Relaxed surfaces of Tm2Pt2O7 (Fd-3m)

Miller indices refer to the conventional cell with roughly a = 10.1 Å. A slab's termination, or an adsorbate's site, needn't be the most stable one. Unless it was free, the lattice is the bulk crystal's, which may come from another functional.

A (211) slab (70 O, 20 Pt and 20 Tm atoms), relaxed in r2SCAN+rVV10:
110
Lattice="7.1156 0 0 0 17.4297 0 0 0 25.5706" pbc="T T F"
O 0.216 5.941 7.403
O 3.182 6.26 7.408
O 1.154 2.706 7.9
O 2.508 2.225 8.044
Tm 3.758 0.319 8.094
Pt 3.284 8.011 8.109
O 5.193 7.899 8.393
Pt 1.629 5.71 8.576
Tm 5.392 5.661 8.62
O 2.209 16.595 8.58
O 1.79 12.374 8.689
O 5.357 12.457 8.739
O 5.322 3.333 8.847
Tm 1.787 14.481 8.875
Pt 5.299 14.424 9.041
O 5.211 16.415 9.029
O 3.274 4.916 9.548
O 0.232 9.343 9.527
O 3.265 9.423 9.452
Pt 0.057 2.878 9.691
Pt 3.492 2.962 9.731
O 0.203 4.884 9.671
Tm 0.032 11.565 9.706
Tm 3.562 11.678 9.754
O 7.076 14.131 9.801
O 6.931 0.908 9.861
O 3.58 14.029 9.85
O 3.76 0.991 10.047
O 1.796 6.728 10.402
Tm 5.443 8.689 10.506
O 1.771 2.436 10.569
Tm 1.701 0.014 10.692
O 5.358 6.446 10.652
Pt 1.762 8.768 10.685
Pt 5.367 0.011 10.775
O 5.324 10.82 10.791
O 1.791 10.71 11.03
O 1.786 15.145 11.095
O 6.825 3.414 11.609
O 3.831 3.51 11.622
O 6.894 16.523 11.64
Tm 3.559 5.849 11.718
Tm 7.112 5.791 11.743
O 3.817 16.53 11.687
O 3.383 8.19 11.814
Pt 0.01 14.547 11.79
Pt 3.561 14.554 11.826
O 0.228 8.161 11.857
O 0.242 12.547 11.866
O 3.322 12.553 11.904
O 5.38 0.918 12.544
O 5.348 13.985 12.51
O 1.78 0.714 12.767
Tm 1.782 2.905 12.785
Pt 5.333 2.905 12.785
O 1.78 5.096 12.803
Pt 1.778 11.62 12.785
Tm 5.347 11.62 12.785
O 5.38 4.892 13.027
O 5.348 9.254 13.061
Pt 3.561 8.685 13.744
O 0.242 10.693 13.705
O 3.322 10.687 13.667
O 0.228 15.078 13.714
Tm 7.112 0.019 13.828
Pt 0.01 8.692 13.78
O 3.383 15.049 13.756
O 3.831 2.3 13.949
O 3.817 6.71 13.884
O 6.894 6.716 13.931
Tm 3.559 17.391 13.852
O 6.825 2.396 13.961
O 1.786 8.095 14.475
O 1.791 12.53 14.54
Pt 5.367 5.799 14.795
O 5.324 12.42 14.78
Tm 1.701 5.796 14.878
Pt 1.762 14.472 14.886
O 5.358 16.794 14.919
O 1.771 3.374 15.001
Tm 5.443 14.551 15.064
O 1.796 16.512 15.169
O 3.76 4.819 15.524
O 6.931 4.902 15.709
O 3.58 9.211 15.72
Pt 3.492 2.848 15.84
O 7.076 9.108 15.77
Tm 3.562 11.561 15.817
O 0.203 0.926 15.899
Pt 0.057 2.932 15.88
Tm 0.032 11.674 15.864
O 3.274 0.894 16.022
O 0.232 13.897 16.044
O 3.265 13.817 16.119
O 5.211 6.825 16.541
Pt 5.299 8.815 16.53
O 5.322 2.477 16.723
Tm 1.787 8.758 16.695
O 5.357 10.782 16.831
O 1.79 10.866 16.881
Pt 1.629 0.1 16.995
Tm 5.392 0.149 16.95
O 2.209 6.644 16.99
O 5.193 15.34 17.177
O 2.508 3.585 17.527
Tm 3.758 5.491 17.477
Pt 3.284 15.229 17.462
O 1.154 3.104 17.67
O 3.182 16.98 18.162
O 0.216 17.299 18.168

A (331) slab (70 O, 20 Pt and 20 Tm atoms), relaxed in r2SCAN+rVV10 with the first 42 atoms held:
110
Lattice="7.1156 0 0 3.5578 15.5082 0 0 0 26.5632" pbc="T T F"
O 5.337 5.806 11.262
Pt 3.558 4.897 11.476
Pt 7.116 4.897 11.476
Pt 5.337 12.651 11.476
Tm 8.895 12.651 11.476
O 1.779 3.988 11.69
O 3.787 11.48 11.987
O 6.887 11.48 11.987
O 1.779 1.224 12.342
O 5.337 1.54 12.267
Tm 0 0 12.63
Tm 3.558 0 12.63
Pt 1.779 7.754 12.63
Tm 5.337 7.754 12.63
O 3.329 9.031 12.564
O 7.345 9.031 12.564
O 3.329 6.477 12.696
O 7.345 6.477 12.696
O 8.895 14.284 12.919
O 5.337 13.969 12.993
O 3.787 4.029 13.273
O 6.887 4.029 13.273
O 8.895 11.52 13.57
Tm 1.779 2.857 13.784
Pt 5.337 2.857 13.784
Pt 3.558 10.611 13.784
Pt 7.116 10.611 13.784
O 5.337 9.702 13.999
O 3.787 1.685 14.296
O 6.887 1.685 14.296
O 1.779 7.253 14.576
O 5.337 6.938 14.65
Tm 3.558 5.714 14.939
Tm 7.116 5.714 14.939
Pt 5.337 13.468 14.939
Tm 8.895 13.468 14.939
O 3.787 14.745 14.873
O 6.887 14.745 14.873
O 3.787 12.191 15.004
O 6.887 12.191 15.004
O 1.779 4.489 15.227
O 5.337 4.174 15.302
O 5.337 5.275 7.743
O 1.779 5.553 7.673
O 3.818 13.18 7.92
O 6.856 13.18 7.92
O 3.715 10.701 8.128
O 6.958 10.701 8.128
Pt 5.337 11.88 8.121
Tm 8.895 11.857 8.14
Tm 3.568 4.113 8.191
Tm 7.106 4.113 8.191
O 1.779 2.894 8.309
O 5.337 2.567 8.353
O 3.35 7.996 8.642
O 7.323 7.996 8.642
O 5.337 15.498 8.985
Pt 1.779 6.894 9.123
Tm 5.337 6.903 9.098
Pt 3.602 14.63 9.196
Pt 7.072 14.63 9.196
O 8.895 13.739 9.382
O 3.332 5.733 9.704
O 7.341 5.733 9.704
O 8.895 11.025 10.047
O 5.337 11.309 9.991
Tm 3.531 9.659 10.129
Tm 7.143 9.659 10.129
Tm 1.779 1.999 10.216
Pt 5.337 2.039 10.286
O 3.782 3.295 10.29
O 6.892 3.295 10.29
O 3.784 0.743 10.389
O 6.889 0.743 10.389
O 5.337 8.564 10.596
O 8.895 8.233 10.672
O 3.767 13.83 10.982
O 6.906 13.83 10.982
O 3.325 9.729 15.556
O 7.348 9.729 15.556
O 1.779 1.702 15.899
Pt 3.556 0.79 16.133
Pt 7.117 0.79 16.133
Pt 8.895 8.611 16.129
Tm 5.337 8.622 16.167
O 8.895 15.392 16.344
O 3.328 7.439 16.605
O 7.346 7.439 16.605
O 5.337 12.865 16.814
O 8.895 12.65 16.882
O 3.745 4.822 17.111
O 6.928 4.822 17.111
Tm 1.779 3.584 17.19
Pt 5.337 3.563 17.174
O 3.804 2.37 17.335
O 6.869 2.37 17.335
Tm 3.541 11.362 17.286
Tm 7.133 11.362 17.286
O 5.337 10.228 17.508
O 8.895 9.951 17.647
O 3.83 15.36 17.88
O 6.843 15.36 17.88
O 5.337 7.225 18.172
Pt 3.568 6.369 18.326
Pt 7.106 6.369 18.326
Pt 5.337 14.127 18.252
Tm 8.895 14.159 18.28
O 1.779 5.494 18.589
O 3.677 13.012 18.79
O 6.996 13.012 18.79

A (110) slab (42 O, 12 Pt and 12 Tm atoms), relaxed in r2SCAN+rVV10 with the first 22 atoms held:
66
Lattice="7.1156 0 0 0 10.063 0 0 0 24.4236" pbc="T T F"
O 3.787 1.258 11.208
O 6.887 1.258 11.208
O 0.229 8.805 11.208
O 3.329 8.805 11.208
Tm 1.779 2.516 11.437
Pt 5.337 2.516 11.437
Pt 1.779 7.547 11.437
Tm 5.337 7.547 11.437
O 3.787 3.774 11.666
O 6.887 3.774 11.666
O 0.229 6.289 11.666
O 3.329 6.289 11.666
Tm 0 0 13.216
Tm 3.558 0 13.216
O 1.779 1.258 13.216
O 5.337 1.582 13.216
O 1.779 4.098 13.216
Pt 0 5.032 13.216
Pt 3.558 5.032 13.216
O 5.337 5.966 13.216
O 1.779 8.481 13.216
O 5.337 8.805 13.216
O 3.699 3.659 7.715
O 6.974 3.659 7.715
O 0.142 6.404 7.715
O 3.416 6.404 7.715
Tm 1.779 2.476 7.996
Pt 5.337 2.52 8.034
Pt 1.779 7.543 8.034
Tm 5.337 7.587 7.996
O 3.835 1.246 8.114
O 6.838 1.246 8.114
O 0.277 8.818 8.114
O 3.281 8.818 8.114
Tm 0 5.032 9.453
Tm 3.558 5.032 9.453
Pt 0 0 9.629
Pt 3.558 0 9.629
O 1.779 0.936 9.641
O 5.337 9.127 9.641
O 5.337 3.518 9.698
O 1.779 3.747 9.656
O 5.337 6.316 9.656
O 1.779 6.545 9.698
O 3.788 3.772 14.755
O 6.885 3.772 14.755
O 0.23 6.292 14.755
O 3.327 6.292 14.755
Pt 5.337 2.555 15.048
Pt 1.779 7.508 15.048
Tm 1.779 2.544 15.088
Tm 5.337 7.519 15.088
O 3.782 1.311 15.231
O 6.891 1.311 15.231
O 0.225 8.752 15.231
O 3.333 8.752 15.231
Tm 0 5.032 16.612
Tm 3.558 5.032 16.612
Pt 0 0 16.709
Pt 3.558 0 16.709
O 1.779 0.848 16.759
O 5.337 3.489 16.816
O 1.779 3.817 16.759
O 5.337 6.246 16.759
O 1.779 6.574 16.816
O 5.337 9.215 16.759

A (211) slab (112 O, 32 Pt and 32 Tm atoms), relaxed in r2SCAN+rVV10 with the first 72 atoms held:
176
Lattice="7.1156 0 0 0 17.4297 0 0 0 31.7329" pbc="T T F"
O 1.779 0.726 12.785
Tm 1.779 2.905 12.785
Pt 5.337 2.905 12.785
O 1.779 5.084 12.785
Pt 1.779 11.62 12.785
Tm 5.337 11.62 12.785
O 5.337 4.897 13.05
O 5.337 9.254 13.05
O 0.229 10.707 13.68
O 3.329 10.707 13.68
O 0.229 15.064 13.68
O 3.329 15.064 13.68
Tm 0 0 13.812
Tm 3.558 0 13.812
Pt 0 8.715 13.812
Pt 3.558 8.715 13.812
O 3.787 2.366 13.945
O 6.887 2.366 13.945
O 3.787 6.723 13.945
O 6.887 6.723 13.945
O 1.779 8.176 14.575
O 1.779 12.533 14.575
Tm 1.779 5.81 14.839
Pt 5.337 5.81 14.839
O 5.337 12.346 14.839
Pt 1.779 14.525 14.839
Tm 5.337 14.525 14.839
O 5.337 16.703 14.839
O 1.779 3.444 15.104
O 1.779 16.516 15.104
O 3.787 4.897 15.734
O 6.887 4.897 15.734
O 3.787 9.254 15.734
O 6.887 9.254 15.734
Pt 0 2.905 15.866
Pt 3.558 2.905 15.866
Tm 0 11.62 15.866
Tm 3.558 11.62 15.866
O 0.229 0.913 15.999
O 3.329 0.913 15.999
O 0.229 13.986 15.999
O 3.329 13.986 15.999
O 5.337 2.366 16.629
O 5.337 6.723 16.629
Pt 1.779 0 16.893
Tm 5.337 0 16.893
O 1.779 6.536 16.893
Tm 1.779 8.715 16.893
Pt 5.337 8.715 16.893
O 1.779 10.894 16.893
O 5.337 10.707 17.158
O 5.337 15.064 17.158
O 0.229 3.444 17.788
O 3.329 3.444 17.788
O 0.229 16.516 17.788
O 3.329 16.516 17.788
Tm 0 5.81 17.921
Tm 3.558 5.81 17.921
Pt 0 14.525 17.921
Pt 3.558 14.525 17.921
O 3.787 8.176 18.053
O 6.887 8.176 18.053
O 3.787 12.533 18.053
O 6.887 12.533 18.053
O 1.779 0.913 18.683
O 1.779 13.986 18.683
O 5.337 0.726 18.948
Pt 1.779 2.905 18.948
Tm 5.337 2.905 18.948
O 5.337 5.084 18.948
Tm 1.779 11.62 18.948
Pt 5.337 11.62 18.948
O 0.212 5.954 7.423
O 3.181 6.271 7.429
O 1.156 2.717 7.906
O 2.509 2.233 8.05
Tm 3.755 0.318 8.086
Pt 3.287 8.022 8.125
O 5.191 7.912 8.424
Pt 1.626 5.717 8.595
Tm 5.395 5.675 8.645
O 2.199 16.602 8.573
O 1.78 12.359 8.668
O 5.353 12.451 8.74
Tm 1.772 14.474 8.812
O 5.326 3.345 8.853
Pt 5.294 14.413 9.045
O 5.204 16.41 9.024
O 0.214 9.345 9.547
O 3.266 9.423 9.472
O 3.274 4.924 9.567
Pt 0.058 2.889 9.699
Pt 3.498 2.969 9.736
O 0.202 4.893 9.691
Tm 0.029 11.557 9.704
Tm 3.552 11.673 9.744
O 3.548 14.028 9.804
O 7.086 14.139 9.766
O 6.928 0.915 9.859
O 3.761 0.995 10.036
O 1.793 6.733 10.41
O 1.775 2.44 10.577
Tm 5.44 8.697 10.562
Tm 1.697 0.027 10.679
O 5.353 6.458 10.675
Pt 1.753 8.766 10.7
Pt 5.363 0.013 10.765
O 5.315 10.836 10.803
O 1.788 10.713 11.035
O 1.773 15.145 11.058
O 6.822 3.421 11.613
O 3.848 3.509 11.622
O 6.894 16.526 11.631
Tm 3.554 5.87 11.739
O 3.799 16.531 11.653
Tm 7.095 5.806 11.785
Pt 0.012 14.545 11.761
Pt 3.535 14.551 11.772
O 0.248 8.152 11.883
O 3.337 8.188 11.864
O 0.238 12.549 11.856
O 3.318 12.555 11.89
O 5.365 0.919 12.542
O 5.332 13.993 12.503
O 1.807 4.891 19.191
O 1.774 9.246 19.229
O 6.876 10.685 19.843
Tm 3.537 0.004 19.948
O 3.796 10.69 19.877
O 3.805 15.088 19.85
O 6.895 15.052 19.869
Pt 3.569 8.695 19.972
Pt 7.093 8.688 19.961
Tm 7.112 17.37 19.994
O 0.29 2.301 20.111
O 3.264 2.389 20.119
O 0.242 6.709 20.079
O 3.336 6.714 20.102
O 5.33 8.094 20.675
O 5.346 12.527 20.698
O 1.758 12.404 20.93
Pt 1.805 5.797 20.968
Pt 5.311 14.474 21.033
Tm 5.255 5.783 21.054
O 1.796 16.782 21.058
O 5.332 3.37 21.156
Tm 1.883 14.542 21.171
O 5.351 16.506 21.323
O 0.203 4.815 21.697
O 3.37 4.895 21.874
O 7.106 9.212 21.928
O 3.76 0.917 22.042
Pt 7.056 2.841 21.997
Pt 3.616 2.921 22.034
O 3.528 9.1 21.966
Tm 7.109 11.566 21.989
Tm 3.587 11.682 22.029
O 6.832 0.886 22.166
O 3.772 13.895 22.186
O 6.824 13.816 22.261
O 1.646 6.829 22.709
Pt 1.736 8.827 22.688
O 1.768 2.465 22.88
Tm 5.33 8.765 22.921
O 1.795 10.788 22.993
Tm 1.837 0.135 23.088
Pt 5.184 0.092 23.138
O 5.338 10.88 23.065
O 5.757 6.638 23.16
O 1.633 15.327 23.309
Tm 0.197 5.492 23.647
Pt 6.845 15.218 23.607
O 6.067 3.577 23.683
O 4.713 3.093 23.827
O 6.738 16.969 24.304
O 3.77 17.286 24.31
